Relaxed structures: P21/m Nb2Se3(10-1) on Fm-3m LiI(110)

3 cells of Nb2Se3(10-1) on 4 of LiI(110), with [111] along [1-1-1]; the film is strained by −0.2% and −2.2% in the plane and +1.0% along its normal. The learned potential PET-MAD placed the film on the substrate, for up to three pairs of terminations. DFT then relaxed up to 6 Å on each side of the interface, with the rest of the substrate held and the rest of the film rigid, and the same atoms of each slab alone.

The interface (36 I, 36 Li, 24 Nb and 36 Se atoms), relaxed in r2SCAN+rVV10:
132
Lattice="8.443 5.9701 0 -8.443 5.9701 0 0 0 43.2" pbc="T T F"
I -4.214 2.985 6.951
I 0.007 2.985 6.951
I -4.214 8.955 6.951
I 0.007 8.955 6.951
Li 0.002 0.009 7.379
Li -4.22 5.979 7.379
Li 0.002 5.979 7.379
Li 4.223 5.979 7.379
Li -2.101 2.994 8.876
Li 2.121 2.994 8.876
Li -2.101 8.965 8.876
Li 2.121 8.965 8.876
I -6.33 5.973 9.16
I -2.108 5.973 9.16
I 2.113 5.973 9.16
I 6.335 5.973 9.16
I -0.002 2.979 11.204
I -4.223 8.949 11.204
I -0.002 8.949 11.204
I 4.22 8.949 11.204
Li 0.001 0.003 11.291
Li -4.221 5.973 11.291
Li 0.001 5.973 11.291
Li 4.222 5.973 11.291
Li -2.111 2.985 13.29
Li 2.111 2.985 13.29
I -6.332 5.97 13.29
I -2.111 5.97 13.29
I 2.111 5.97 13.29
I 6.332 5.97 13.29
Li -2.111 8.955 13.29
Li 2.111 8.955 13.29
Li 0 0 15.4
I -4.222 2.985 15.4
I 0 2.985 15.4
I 4.221 2.985 15.4
Li -4.221 5.97 15.4
Li 0 5.97 15.4
Li 4.221 5.97 15.4
I 0 8.955 15.4
Li -2.111 2.985 17.511
Li 2.111 2.985 17.511
I -6.332 5.97 17.511
I -2.111 5.97 17.511
I 2.111 5.97 17.511
I 6.332 5.97 17.511
Li -2.111 8.955 17.511
Li 2.111 8.955 17.511
Li -0.005 0.006 19.524
I 4.218 2.994 19.549
Li -4.199 5.979 19.531
I -0.005 8.954 19.533
I 0.009 2.99 19.595
Li 0.013 5.979 19.58
Li 4.195 5.966 19.575
I 4.21 8.952 19.677
I -6.309 5.961 21.621
I -2.029 5.924 21.726
I 6.194 6.03 21.743
Li -2.098 8.955 21.674
Li 2.032 2.99 21.816
Li -2.128 2.999 21.925
I 2.127 5.992 21.919
Li 2.167 8.961 21.888
Li -0.033 11.881 23.345
Li -4.19 6.046 23.467
I -4.191 8.865 23.583
I -0.04 9.037 23.55
I -0.04 2.817 23.782
Li -0.008 5.97 23.833
Li 4.232 5.746 23.86
I -4.207 3.284 24.134
Se 1.279 5.146 26.605
Se -1.472 7.038 26.622
Se 4.505 6.559 26.723
Se 1.662 8.643 26.711
Se -1.117 10.622 26.726
Se 4.035 3.033 26.944
Se 0.973 1.669 27.138
Se -1.806 3.651 27.128
Se -4.615 5.652 27.097
Nb -4.281 3.146 27.474
Nb -1.489 1.166 27.582
Nb -7.073 5.161 27.591
Nb 5.316 4.558 28.433
Nb 2.278 6.659 28.384
Nb -0.446 8.586 28.369
Nb 2.077 3.674 28.535
Nb -0.441 5.529 28.54
Nb -3.128 7.444 28.513
Nb -2.304 2.987 29.609
Nb -5.086 5.015 29.609
Nb 0.536 1.034 29.658
Se 3.661 8.47 29.916
Se 6.497 6.463 29.985
Se 0.882 10.461 29.98
Se 3.42 5.126 30.105
Se 0.603 7.131 30.215
Se -2.152 9.052 30.218
Se -2.558 5.587 30.335
Se -5.384 7.596 30.312
Se 0.216 3.614 30.376
Se 0.441 0.911 32.631
Se -2.373 2.901 32.631
Se -5.188 4.891 32.631
Se 5.713 5.387 32.804
Se 2.899 7.377 32.804
Se 0.085 9.367 32.804
Se 2.652 4.041 33.021
Se -0.162 6.031 33.021
Se -2.977 8.021 33.021
Nb 0.163 3.504 33.325
Nb -2.652 5.494 33.325
Nb -5.466 7.484 33.325
Nb 6.796 6.911 34.492
Nb 3.982 8.901 34.492
Nb 1.167 10.891 34.492
Nb 4.011 5.969 34.605
Nb 1.197 7.959 34.605
Nb -1.618 9.949 34.605
Nb 2.179 3.377 35.377
Nb -0.635 5.367 35.377
Nb -3.45 7.357 35.377
Se -0.277 2.885 35.857
Se -3.092 4.875 35.857
Se -5.906 6.865 35.857
Se 4.641 3.87 36.226
Se 1.827 5.86 36.226
Se -0.988 7.85 36.226
Se 5.08 7.471 36.342
Se 2.266 9.461 36.342
Se -0.549 11.451 36.342

The strained slab of P21/m Nb2Se3(10-1) alone (24 Nb and 36 Se atoms), relaxed in r2SCAN+rVV10:
60
Lattice="8.443 5.9701 0 -8.443 5.9701 0 0 0 23.04" pbc="T T F"
Se 4.066 3.053 6.703
Se 1.251 5.043 6.703
Se 4.468 6.618 6.724
Se -1.563 7.033 6.703
Se 1.654 8.608 6.724
Se -1.161 10.598 6.724
Se 0.951 1.639 7.132
Se -1.863 3.629 7.132
Se -4.678 5.619 7.132
Nb -1.514 1.14 7.601
Nb -4.329 3.13 7.601
Nb -7.143 5.12 7.601
Nb 5.15 4.597 8.401
Nb 2.336 6.587 8.401
Nb -0.478 8.577 8.401
Nb 2.301 3.548 8.537
Nb -0.513 5.538 8.537
Nb -3.328 7.528 8.537
Nb 0.502 1.005 9.657
Nb -2.312 2.995 9.657
Nb -5.126 4.985 9.657
Se 6.461 6.452 10.001
Se 3.647 8.442 10.001
Se 0.832 10.432 10.001
Se 3.401 5.109 10.189
Se 0.587 7.099 10.189
Se -2.227 9.089 10.189
Se 0.222 3.589 10.335
Se -2.592 5.58 10.335
Se -5.406 7.569 10.335
Se 0.429 0.901 12.645
Se -2.385 2.892 12.645
Se -5.199 4.882 12.645
Se 5.702 5.378 12.818
Se 2.887 7.367 12.818
Se 0.073 9.357 12.818
Se 2.64 4.032 13.035
Se -0.174 6.022 13.035
Se -2.989 8.012 13.035
Nb 0.151 3.495 13.339
Nb -2.664 5.485 13.339
Nb -5.478 7.475 13.339
Nb 6.784 6.902 14.506
Nb 3.97 8.892 14.506
Nb 1.155 10.882 14.506
Nb 3.999 5.96 14.618
Nb 1.185 7.95 14.618
Nb -1.63 9.94 14.618
Nb 2.167 3.367 15.391
Nb -0.647 5.357 15.391
Nb -3.462 7.347 15.391
Se -0.289 2.876 15.87
Se -3.104 4.866 15.87
Se -5.918 6.856 15.87
Se 4.629 3.861 16.24
Se 1.815 5.851 16.24
Se -0.999 7.841 16.24
Se 5.068 7.462 16.356
Se 2.254 9.452 16.356
Se -0.561 11.442 16.356
